Relaxed structures from a DFT study of these cases:
- an O vacancy with added 2 H near the interface of amorphous Al2O3 on amorphous In3GaZn2O8
- an O vacancy near the interface of amorphous Al2O3 on amorphous In3GaZn2O8

They can include metastable forms and reference structures, such as a clean host or a free molecule. Learned potentials proposed many of the starting structures, and made any amorphous part.

A periodic cell (Al52Ga10H2In30O157Zn20, charge +4), relaxed in r2SCAN:
271
Lattice="11 0 0 0 11 0 0 0 26.1985" pbc="T T T"
O 0.369 10.194 0.22
In 8.335 3.516 0.339
O 7.574 9.488 0.28
In 2.559 3.839 0.537
O 5.649 7.161 0.695
Zn 6.859 0.211 0.799
Zn 3.545 0.462 0.755
O 9.273 5.229 0.983
Ga 5.764 5.259 1.066
In 3.553 7.561 1.078
In 9.437 9.252 1.123
O 5.999 3.205 1.195
O 1.397 7.865 1.171
In 0.103 6.198 1.264
O 3.874 5.29 1.397
Zn 0.052 2.55 1.559
O 3.304 9.797 1.732
O 9.199 2.325 1.811
O 3.351 2.145 1.946
Zn 1.368 9.795 1.973
O 1.091 4.1 2.139
O 5.916 0.086 2.503
O 9.409 7.602 2.453
O 0.868 0.93 2.572
Zn 8.518 5.775 2.671
O 8.924 10.602 2.698
In 5.378 2.08 2.805
O 6.581 5.606 2.844
O 3.988 7.402 3.164
Zn 3.943 5.326 3.338
Ga 2.35 1.643 3.456
O 0.634 6.678 3.529
In 4.351 9.615 3.534
Ga 10.42 0.216 3.556
Zn 8.897 2.711 3.653
O 0.317 9.548 3.706
H 5.861 4.281 3.861
O 9.514 4.521 3.963
O 7.178 1.965 4.055
O 5.029 3.792 4.081
In 0.733 4.655 4.102
Ga 10.228 7.848 4.103
O 3.613 0.534 4.256
Zn 2.341 7.31 4.263
O 6.139 9.007 4.343
In 7.349 10.718 4.251
In 6.396 6.982 4.506
O 1.819 2.838 4.758
O 2.713 5.439 4.839
O 10.123 1.479 4.859
O 8.501 7.081 5.038
O 2.975 8.857 5.273
Zn 1.177 9.531 5.506
O 8.815 10.037 5.706
In 6.389 2.609 5.885
O 7.026 4.665 5.869
In 9.055 5.139 5.935
O 10.855 8.021 5.887
O 6.239 0.438 6.024
Zn 4.189 0.468 6.099
Zn 0.542 2.631 6.204
O 0.221 4.803 6.166
O 5.185 6.751 6.208
In 3.079 4.062 6.293
O 4.389 2.424 6.521
In 9.757 0.498 6.83
In 8.887 8.273 6.929
H 7.864 2.621 7.028
O 0.73 10.645 7.009
Zn 0.458 6.512 7.068
In 3.973 8.181 7.089
Zn 5.917 5.362 7.324
O 10.149 2.454 7.472
O 4.274 10.237 7.614
O 1.928 2.905 7.681
O 9.453 6.286 7.679
O 1.835 7.691 7.84
O 7.098 8.614 7.941
In 6.463 10.676 7.992
O 4.17 4.67 8.1
Ga 0.896 9.339 8.289
O 8.42 0.419 8.474
In 3.895 2.477 8.649
O 10.149 8.938 8.772
O 5.915 1.656 8.862
In 7.834 2.633 8.897
O 6.821 4.736 8.95
In 0.305 2.947 9.199
O 4.383 7.936 9.207
Zn 8.642 5.492 9.28
Zn 2.315 7.389 9.797
In 3.963 10.025 9.841
O 3.242 0.995 9.945
O 9.384 3.759 9.85
In 6.552 8.083 9.889
O 1.841 9.512 9.863
O 10.882 1.072 10.059
In 4.858 5.117 10.095
O 6.094 10.141 10.157
In 9.163 0.018 10.395
O 1.811 3.667 10.402
O 8.485 7.112 10.399
Ga 10.148 7.939 10.363
Zn 1.503 0.313 10.639
O 0.542 6.803 10.593
O 4.58 3.153 10.695
Zn 5.861 1.546 10.871
O 7.876 1.627 10.926
O 3.214 6.215 11.069
O 6.002 6.47 11.18
O 9.851 9.417 11.532
Ga 2.96 2.682 11.569
In 1.393 5.253 11.86
In 9.078 2.955 12
O 3.763 9.513 12.012
Zn 7.851 6.382 12.161
O 2.03 1.231 12.269
In 4.465 7.413 12.32
O 10.805 3.925 12.437
O 7.853 4.542 12.614
O 5.27 1.17 12.669
O 6.205 8.55 12.723
O 2.878 4.008 12.863
Zn 5.466 10.299 12.86
O 9.965 1.295 13.216
Ga 9.91 8.927 13.331
O 8.665 7.548 13.495
Ga 0.781 1.391 13.579
In 2.428 9.437 13.635
O 0.611 8.33 13.702
O 0.903 5.618 14.017
O 3.362 7.506 14.004
Ga 5.87 2.027 14.175
O 5.64 3.864 14.24
Al 10.927 4.192 14.166
Al 7.473 4.217 14.307
O 7.699 2.394 14.364
Zn 3.8 4.418 14.416
In 7.128 8.477 14.625
O 6.343 10.451 14.646
O 1.276 10.914 14.554
O 0.885 2.825 14.722
O 9.381 9.896 14.829
Al 0.731 7.058 14.938
O 9.393 4.483 14.997
In 9.11 1.049 15.199
O 7.241 5.703 15.36
O 3.057 9.387 15.692
O 10.179 7.236 15.835
O 5.222 1.566 15.895
O 4.021 5.765 15.898
Al 8.944 5.95 15.949
Al 3.618 7.635 15.864
O 5.595 7.684 15.948
O 1.893 6.889 16.219
Al 6.105 0.06 16.281
O 2.982 3.522 16.251
Al 9.751 8.939 16.326
Al 1.8 10.51 16.257
Al 5.735 5.857 16.41
Al 1.191 2.624 16.499
O 8.06 8.458 16.639
O 10.345 2.057 16.672
Al 2.341 5.192 16.683
O 7.787 0.403 16.772
O 2.034 1.13 16.858
Al 4.519 2.864 16.937
O 0.27 9.707 16.933
O 0.61 4.311 17.021
O 5.713 4.177 17.219
Al 9.744 3.571 17.414
O 5.476 9.852 17.392
O 8.867 5.157 17.527
Al 6.512 8.281 17.505
O 8.013 2.881 17.837
O 3.832 7.768 17.849
O 6.592 6.413 17.978
Al 7.24 4.458 18.122
O 2.569 10.253 18.208
Al 7.889 1.22 18.343
O 4.179 2.02 18.425
O 2.514 5.309 18.433
Al 4.073 9.417 18.359
Al 2.516 1.127 18.695
Al 0.812 9.626 18.67
O 1.393 2.571 18.772
Al 2.687 6.972 18.925
Al 1.097 4.364 19.083
O 6.448 0.613 19.188
O 10.17 3.507 19.212
O 1.296 7.999 19.163
O 6.807 8.569 19.257
O 10.126 9.107 19.279
O 9.304 0.887 19.365
Al 10.86 1.854 19.539
O 0.032 5.745 19.537
O 0.774 0.215 19.558
Al 7.192 6.838 19.692
Al 5.037 1.567 19.942
O 7.481 4.757 19.882
Al 10.639 7.46 19.9
Al 9.396 5.04 20.013
O 8.911 6.825 20.039
O 4.514 9.394 20.151
Al 6.365 10.02 20.309
Al 9.452 10.365 20.278
O 3.327 0.905 20.395
O 3.434 6.807 20.51
O 5.859 2.877 20.941
O 1.858 4.298 20.858
O 5.92 6.43 20.879
O 7.952 10.226 21.107
O 0.421 1.922 21.273
Al 6.094 4.681 21.308
Al 4.806 7.802 21.28
Al 0.937 0.209 21.45
O 5.533 0.396 21.415
Al 3.781 10.524 21.494
Al 2.943 5.507 21.577
O 0.125 7.455 21.635
O 2.072 9.852 21.57
O 9.733 4.697 21.73
O 10.406 10.408 21.744
O 6.14 8.805 21.989
Al 1.39 3.099 22.071
O 4.346 4.619 22.21
Al 6.415 1.737 22.255
Al 1.709 8.207 22.41
Al 0.103 5.757 22.549
O 3.618 8.261 22.593
O 8.109 2.172 22.689
O 1.872 6.346 22.707
Al 7.555 9.526 22.677
O 7.134 4.809 22.827
Al 8.684 3.896 22.911
O 2.78 2.417 22.978
O 0.681 4.089 23.283
O 3.945 10.903 23.34
Al 10.46 10.033 23.449
O 0.979 0.447 23.457
Al 4.134 3.426 23.508
O 9 8.893 23.5
O 7.025 0.005 23.655
O 5.574 2.391 23.693
Al 2.622 0.892 23.884
O 0.744 8.832 23.878
O 10.136 5.988 24.001
Al 8.334 1.245 24.235
O 5.021 6.43 24.159
Al 4.16 7.904 24.213
Al 6.571 5.739 24.253
Al 5.372 10.774 24.387
Al 9.314 7.413 24.499
O 9.787 0.322 24.584
O 9.265 3.544 24.561
Al 10.96 4.141 24.875
O 7.602 7.083 24.858
O 5.395 9.075 24.861
Al 0.462 0.768 25.344
O 4.024 3.435 25.291
O 2.834 8.109 25.344
O 2.289 0.83 25.574
Al 5.692 2.628 25.61
O 6.59 4.578 25.599
Al 1.048 8.524 25.643
O 7.449 1.776 25.682
O 0.333 2.514 25.808
Al 6.589 8.188 25.843
O 5.168 0.779 25.856
O 1.066 5.11 25.892
O 10.28 7.867 25.913

A periodic cell (Al52Ga10H2In30O157Zn20, charge +3, net moment 1 μB), relaxed in r2SCAN:
271
Lattice="11 0 0 0 11 0 0 0 26.1985" pbc="T T T"
O 0.752 10.242 0.036
In 8.428 3.536 0.334
O 7.417 9.371 0.332
In 2.617 3.554 0.433
Zn 3.584 0.412 0.741
O 5.61 7.066 0.686
Zn 6.849 0.156 0.824
Ga 5.757 5.177 1.035
O 9.419 5.264 1.079
In 3.533 7.441 1.071
O 6.011 3.163 1.16
O 1.371 7.782 1.163
In 9.134 8.884 1.315
O 3.853 5.129 1.365
In 0.375 5.936 1.353
Zn -0.001 2.581 1.544
O 3.319 9.73 1.688
Zn 1.364 9.804 1.847
O 9.153 2.426 1.942
O 3.421 2.059 2.08
O 1.164 4.004 2.239
O 0.794 0.908 2.435
O 5.811 0.093 2.529
O 8.808 10.536 2.558
In 5.484 2.132 2.825
O 6.634 5.516 2.781
Zn 8.578 5.665 2.776
O 9.104 7.577 2.938
O 4.041 7.249 3.162
Ga 10.323 0.189 3.336
Zn 3.801 4.953 3.254
Ga 2.231 1.598 3.429
O 0.699 6.564 3.525
In 4.285 9.547 3.524
O 0.345 9.561 3.627
H 6 4.368 3.692
Zn 8.86 2.685 3.82
O 5.245 3.86 4.13
Ga 10.5 7.891 4.071
O 7.146 1.902 4.156
O 9.488 4.513 4.184
O 6.101 8.91 4.209
In 7.256 10.653 4.2
In 0.658 4.492 4.261
O 3.027 0.186 4.392
In 6.012 6.888 4.368
Zn 2.455 7.09 4.351
O 9.933 1.223 4.773
O 1.594 2.623 4.797
O 2.68 5.196 4.753
Zn 1.556 9.932 5.19
O 2.985 8.681 5.264
O 8.506 9.811 5.705
O 7.523 6.389 5.845
O 5.995 0.299 5.888
O 10.479 7.858 5.87
In 6.218 2.455 6.002
Zn 4.005 0.493 6.089
In 9.116 5.023 6.2
O 4.852 6.657 6.178
O 4.138 2.461 6.327
Zn 1.068 1.738 6.405
O 0.423 4.849 6.375
In 2.815 4.203 6.531
In 9.604 0.247 6.648
O 8.032 3.297 6.72
O 0.736 10.698 6.795
H 9.665 2.682 6.924
In 8.556 8.058 6.906
Zn 0.407 6.628 7.13
In 3.916 8.206 7.188
Zn 5.993 5.665 7.324
O 10.375 2.165 7.357
O 4.124 10.29 7.628
O 1.955 2.725 7.81
O 9.511 6.324 7.83
O 1.787 7.808 7.831
In 6.367 10.69 7.909
O 4.147 4.67 8.125
O 5.977 1.87 8.237
O 6.984 8.653 8.151
Ga 0.865 9.435 8.2
O 8.336 0.52 8.286
In 3.968 2.504 8.62
In 7.763 2.788 8.822
O 10.107 9.142 8.761
O 6.806 4.894 8.881
In 0.355 3.049 9.221
O 4.353 8.08 9.319
Zn 8.608 5.587 9.393
O 9.414 3.809 9.707
Zn 2.284 7.512 9.839
O 1.757 9.661 9.795
In 3.883 10.121 9.878
O 3.25 1.105 9.995
O 10.838 1.212 10.083
In 4.869 5.131 10.112
O 5.998 10.507 10.096
In 9.183 0.019 10.153
In 6.544 8.313 10.203
Ga 10.165 8.037 10.335
O 1.935 3.7 10.374
O 8.49 7.227 10.448
O 4.77 3.102 10.607
O 0.541 6.881 10.571
Zn 1.448 0.41 10.657
O 7.889 1.667 10.768
Zn 5.946 1.461 10.957
O 3.221 6.272 11.03
O 6.005 6.458 11.235
Ga 3.101 2.647 11.545
O 9.853 9.521 11.493
In 1.484 5.248 11.822
In 9.128 2.914 11.921
O 3.667 9.541 11.999
Zn 7.877 6.356 12.162
O 2.039 1.264 12.273
O 10.832 3.953 12.33
In 4.454 7.468 12.295
O 7.878 4.498 12.533
O 6.239 8.714 12.457
O 5.156 1.277 12.718
O 3.002 4.022 12.783
Zn 5.342 10.387 12.89
O 9.975 1.361 13.221
Ga 9.894 8.986 13.282
O 8.638 7.605 13.453
Ga 0.796 1.431 13.576
In 2.393 9.475 13.648
O 0.588 8.363 13.677
O 0.917 5.646 13.939
O 3.391 7.556 13.992
Al 10.929 4.223 14.063
Ga 5.842 2.095 14.197
O 5.67 3.929 14.247
Al 7.507 4.229 14.251
O 7.684 2.401 14.355
Zn 3.817 4.475 14.377
In 7.095 8.519 14.53
O 6.271 10.43 14.65
O 1.254 10.962 14.578
O 0.894 2.891 14.682
O 9.387 9.942 14.794
O 9.397 4.537 14.874
Al 0.728 7.069 14.892
In 9.112 1.086 15.194
O 7.258 5.73 15.304
O 3.021 9.405 15.701
O 10.181 7.253 15.792
Al 3.615 7.656 15.847
O 5.226 1.59 15.911
O 4.033 5.786 15.888
Al 8.957 5.957 15.893
O 5.604 7.707 15.896
O 2.988 3.536 16.242
O 1.89 6.884 16.173
Al 6.109 0.075 16.273
Al 9.748 8.961 16.279
Al 1.781 10.542 16.277
Al 1.189 2.656 16.445
Al 5.759 5.869 16.364
O 10.35 2.09 16.646
O 8.058 8.498 16.581
Al 2.357 5.205 16.674
O 7.79 0.42 16.768
O 2.009 1.168 16.881
Al 4.521 2.89 16.945
O 0.248 9.732 16.948
O 0.626 4.308 17.048
O 5.729 4.196 17.205
O 5.472 9.87 17.382
Al 9.765 3.567 17.459
O 8.875 5.139 17.456
Al 6.527 8.308 17.46
O 3.832 7.79 17.826
O 8.027 2.88 17.856
O 6.619 6.44 17.933
Al 7.263 4.466 18.095
O 2.564 10.287 18.217
Al 7.907 1.219 18.349
Al 4.069 9.439 18.346
O 4.185 2.042 18.437
O 2.538 5.329 18.421
Al 2.517 1.157 18.715
Al 0.808 9.646 18.69
O 1.406 2.59 18.852
Al 2.697 6.991 18.913
Al 1.118 4.394 19.084
O 6.461 0.614 19.195
O 1.312 8.018 19.151
O 6.828 8.595 19.22
O 10.164 3.513 19.252
O 10.152 9.125 19.334
O 9.319 0.908 19.39
O 0.037 5.758 19.504
O 0.773 0.225 19.612
Al 10.881 1.876 19.595
Al 7.222 6.868 19.648
Al 5.049 1.566 19.943
O 7.505 4.772 19.855
Al 10.667 7.464 19.926
Al 9.428 5.077 20.034
O 8.923 6.845 20.032
O 4.529 9.412 20.138
Al 6.39 10.026 20.294
Al 9.5 10.396 20.317
O 3.352 0.909 20.415
O 3.448 6.834 20.495
O 5.947 6.452 20.829
O 5.905 2.877 20.918
O 1.892 4.342 20.86
O 7.979 10.234 21.109
Al 4.827 7.816 21.237
O 0.449 1.942 21.33
Al 6.132 4.705 21.251
O 5.561 0.393 21.435
Al 0.968 0.232 21.516
Al 3.789 10.517 21.52
Al 2.979 5.541 21.581
O 0.162 7.457 21.642
O 2.081 9.862 21.597
O 9.746 4.763 21.77
O 10.421 10.463 21.817
O 6.165 8.799 21.956
Al 1.441 3.143 22.062
Al 6.467 1.746 22.218
O 4.422 4.664 22.16
Al 1.719 8.181 22.387
Al 0.185 5.816 22.566
O 3.659 8.295 22.567
Al 7.579 9.488 22.65
O 8.165 2.131 22.716
O 7.152 4.784 22.791
O 1.972 6.349 22.77
Al 8.705 3.875 22.887
O 2.868 2.515 22.953
O 0.693 4.096 23.272
O 3.952 10.953 23.381
O 1.109 0.514 23.535
Al 4.25 3.485 23.464
O 8.998 8.831 23.483
Al 10.444 9.948 23.478
O 5.649 2.382 23.665
O 7.062 10.924 23.689
Al 2.721 1.054 23.934
O 0.751 8.795 23.87
O 10.331 6.062 24.113
Al 8.349 1.141 24.237
Al 6.63 5.69 24.238
O 5.097 6.424 24.175
Al 4.13 7.837 24.179
Al 5.394 10.726 24.376
Al 9.352 7.413 24.546
O 9.829 0.264 24.578
O 9.244 3.723 24.557
Al 10.964 4.212 24.843
O 5.346 9.029 24.831
O 7.643 7.031 24.88
O 4.176 3.493 25.241
Al 0.511 0.805 25.299
O 2.832 8.013 25.344
Al 5.784 2.603 25.569
O 6.677 4.545 25.602
Al 1.067 8.533 25.631
O 2.402 1.304 25.651
O 7.526 1.754 25.689
O 5.217 0.747 25.844
O 0.131 2.498 25.801
Al 6.498 8.085 25.782
O 1.202 4.945 25.904
O 10.214 8.027 25.974

A periodic cell (Al52Ga10H2In30O157Zn20, charge +3, net moment 1 μB), relaxed in r2SCAN:
271
Lattice="11 0 0 0 11 0 0 0 26.1985" pbc="T T T"
O 0.413 10.146 0.177
In 8.354 3.538 0.33
O 7.52 9.419 0.291
In 2.53 3.724 0.498
O 5.631 7.107 0.703
Zn 6.866 0.168 0.814
Zn 3.603 0.421 0.789
Ga 5.758 5.213 1.042
O 9.307 5.226 1.085
In 3.542 7.473 1.096
In 9.383 9.126 1.119
O 5.998 3.189 1.165
O 1.389 7.803 1.202
O 3.857 5.189 1.383
In 0.187 6.074 1.361
Zn 10.994 2.599 1.539
O 3.328 9.718 1.719
O 9.15 2.341 1.835
Zn 1.389 9.797 1.884
O 3.403 2.062 2.092
O 1.127 4.044 2.227
O 0.821 0.934 2.433
O 5.824 0.116 2.511
O 9.367 7.62 2.635
O 8.847 10.561 2.564
In 5.457 2.144 2.813
O 6.601 5.528 2.803
Zn 8.537 5.798 2.779
O 4.037 7.251 3.207
Ga 10.355 0.216 3.347
Zn 3.842 5.089 3.3
Ga 2.239 1.587 3.467
O 0.679 6.568 3.577
In 4.265 9.549 3.564
O 0.367 9.593 3.639
Zn 8.837 2.718 3.681
H 5.96 4.359 3.747
O 7.152 1.933 4.141
O 5.189 3.85 4.147
O 9.469 4.504 4.078
Ga 10.461 7.924 4.065
In 0.648 4.482 4.246
O 6.088 8.97 4.233
In 7.284 10.678 4.162
O 2.995 0.144 4.425
In 6.122 6.951 4.384
Zn 2.396 7.129 4.355
O 9.986 1.368 4.694
O 2.67 5.242 4.811
O 1.652 2.639 4.855
O 8.047 6.828 5.265
O 3.037 8.642 5.342
Zn 1.49 9.787 5.275
O 8.628 9.976 5.661
O 6.024 0.297 5.876
O 10.705 8.062 5.875
In 6.163 2.436 5.954
In 9.011 5.13 6.046
Zn 4.026 0.376 6.092
O 4.111 2.352 6.345
O 0.214 4.834 6.312
O 5.192 6.601 6.27
Zn 1.255 1.662 6.494
In 2.932 4.132 6.474
In 9.646 0.514 6.573
O 7.471 3.868 6.73
H 10.614 3.27 6.773
O 0.751 10.751 6.835
In 8.679 8.22 6.852
Zn 0.376 6.613 7.093
In 4.037 8.1 7.208
O 10.418 2.443 7.282
Zn 6.007 5.29 7.412
O 4.199 10.209 7.629
O 9.426 6.384 7.738
O 1.994 2.815 7.835
O 1.806 7.748 7.841
In 6.425 10.732 7.908
O 4.212 4.618 8.13
O 8.404 0.677 8.226
O 6.006 1.884 8.226
O 7.118 8.749 8.153
Ga 0.877 9.408 8.188
In 3.99 2.473 8.651
In 7.78 2.853 8.803
O 10.123 9.143 8.771
O 6.82 4.857 9.133
In 0.367 3.056 9.253
O 4.459 8.04 9.329
Zn 8.646 5.621 9.364
O 9.439 3.834 9.708
Zn 2.255 7.479 9.829
O 1.794 9.602 9.781
O 10.901 1.142 9.935
In 3.921 10.079 9.856
O 3.254 1.05 9.962
In 9.203 0.028 10.106
O 6.031 10.523 10.089
In 4.886 5.108 10.204
In 6.578 8.309 10.185
O 1.944 3.695 10.404
Ga 10.167 8.048 10.351
O 8.498 7.231 10.459
Zn 1.477 0.366 10.635
O 4.753 3.065 10.637
O 0.515 6.854 10.579
O 7.915 1.668 10.75
Zn 5.976 1.443 10.97
O 3.215 6.279 11.026
O 6.007 6.472 11.298
O 9.864 9.541 11.492
Ga 3.096 2.641 11.576
In 1.477 5.247 11.839
In 9.099 2.921 11.944
O 3.662 9.545 11.995
Zn 7.871 6.353 12.169
O 2.019 1.257 12.251
O 10.826 3.93 12.338
In 4.458 7.493 12.295
O 6.248 8.744 12.454
O 7.869 4.499 12.559
O 5.152 1.281 12.723
O 3.008 4.032 12.795
Zn 5.338 10.394 12.893
O 9.966 1.349 13.216
Ga 9.884 8.99 13.28
O 8.632 7.608 13.455
Ga 0.785 1.418 13.57
In 2.386 9.455 13.645
O 0.575 8.354 13.678
O 0.896 5.636 13.941
O 3.384 7.539 13.989
Al 10.919 4.207 14.073
Ga 5.835 2.083 14.213
O 5.663 3.916 14.267
Al 7.496 4.22 14.272
O 7.678 2.389 14.356
Zn 3.815 4.476 14.394
In 7.083 8.517 14.531
O 1.256 10.951 14.569
O 0.892 2.874 14.681
O 6.253 10.425 14.662
O 9.377 9.935 14.799
O 9.392 4.518 14.898
Al 0.712 7.06 14.894
In 9.102 1.072 15.196
O 7.252 5.717 15.322
O 3.015 9.388 15.698
O 10.169 7.241 15.799
Al 3.605 7.641 15.85
O 5.215 1.578 15.923
O 4.022 5.776 15.902
Al 8.947 5.946 15.911
O 5.595 7.694 15.902
O 2.976 3.526 16.25
O 1.878 6.87 16.171
Al 6.094 0.06 16.287
Al 9.736 8.948 16.282
Al 1.778 10.527 16.271
Al 1.183 2.642 16.447
Al 5.748 5.859 16.376
O 10.343 2.073 16.643
O 8.047 8.486 16.586
Al 2.339 5.193 16.684
O 7.777 0.405 16.769
O 2.004 1.151 16.877
O 0.244 9.713 16.937
Al 4.508 2.879 16.953
O 0.613 4.295 17.042
O 5.716 4.184 17.213
Al 9.755 3.554 17.448
O 5.462 9.849 17.394
O 8.865 5.129 17.474
Al 6.52 8.29 17.471
O 8.015 2.865 17.848
O 3.817 7.766 17.837
O 6.605 6.425 17.944
Al 7.249 4.448 18.103
O 2.557 10.264 18.211
Al 7.89 1.206 18.348
O 4.171 2.03 18.442
O 2.52 5.31 18.432
Al 4.058 9.413 18.355
Al 2.506 1.137 18.709
Al 0.797 9.617 18.676
O 1.393 2.57 18.845
Al 2.689 6.968 18.935
Al 1.103 4.37 19.097
O 6.446 0.598 19.194
O 10.153 3.491 19.239
O 1.301 7.996 19.159
O 6.814 8.57 19.235
O 10.133 9.097 19.312
O 9.304 0.881 19.38
O 0.023 5.736 19.514
O 0.761 0.202 19.586
Al 10.861 1.854 19.58
Al 7.2 6.84 19.668
Al 5.035 1.548 19.947
O 7.482 4.75 19.863
Al 10.648 7.442 19.93
Al 9.408 5.047 20.027
O 8.904 6.818 20.045
O 4.516 9.382 20.15
Al 6.372 10.006 20.304
Al 9.469 10.362 20.3
O 3.334 0.882 20.407
O 3.434 6.802 20.519
O 5.875 2.858 20.934
O 1.869 4.31 20.878
O 5.925 6.421 20.856
O 7.959 10.217 21.111
O 0.426 1.907 21.318
Al 6.107 4.672 21.279
Al 4.813 7.792 21.269
O 5.541 0.377 21.43
Al 0.942 0.194 21.467
Al 3.777 10.494 21.512
Al 2.955 5.512 21.609
O 0.14 7.44 21.646
O 2.066 9.839 21.594
O 9.744 4.698 21.748
O 10.4 10.424 21.786
O 6.158 8.78 21.981
Al 1.41 3.099 22.073
Al 6.428 1.726 22.244
O 4.373 4.605 22.204
Al 1.698 8.159 22.402
Al 0.161 5.777 22.537
O 3.637 8.274 22.586
O 8.123 2.14 22.714
Al 7.573 9.493 22.669
O 7.145 4.782 22.806
O 1.936 6.331 22.78
Al 8.698 3.87 22.905
O 2.795 2.406 22.986
O 0.702 4.082 23.285
O 3.946 10.897 23.362
O 1.005 0.421 23.525
Al 4.155 3.414 23.497
O 9.008 8.867 23.517
Al 10.477 10.005 23.479
O 5.593 2.373 23.688
O 7.036 10.95 23.678
Al 2.643 0.901 23.925
O 0.744 8.787 23.894
O 10.218 5.98 24.033
Al 8.326 1.184 24.245
Al 6.58 5.705 24.228
O 5.035 6.406 24.174
Al 4.129 7.855 24.204
Al 5.378 10.724 24.387
Al 9.333 7.381 24.495
O 9.793 0.298 24.612
O 9.266 3.598 24.571
Al 10.957 4.209 24.849
O 7.615 7.04 24.852
O 5.364 9.029 24.861
O 4.045 3.399 25.287
Al 0.481 0.76 25.36
O 2.825 8.042 25.368
O 2.329 0.902 25.635
Al 5.718 2.589 25.588
O 6.606 4.552 25.582
Al 1.041 8.46 25.646
O 7.469 1.762 25.688
O 0.333 2.525 25.807
Al 6.553 8.124 25.818
O 5.194 0.74 25.856
O 1.091 5.075 25.93
O 10.265 7.822 25.942
